Relaxed crystal structures

Al3Ge2Sb2 (R3), relaxed in r2SCAN:
{"group": "R3", "cell": {"a": 11.209, "c": 10.348}, "sites": [["Ge", "3a", 0, 0, 0], ["Ge", "9b", 0.4358, 0.1438, 0.2712], ["Sb", "3a", 0, 0, 0.2593], ["Sb", "9b", 0.57, 0.8539, 0.2698], ["Al", "9b", 0.4156, 0.1344, 0.0301], ["Al", "9b", 0.5839, 0.8551, 0.0119]]}
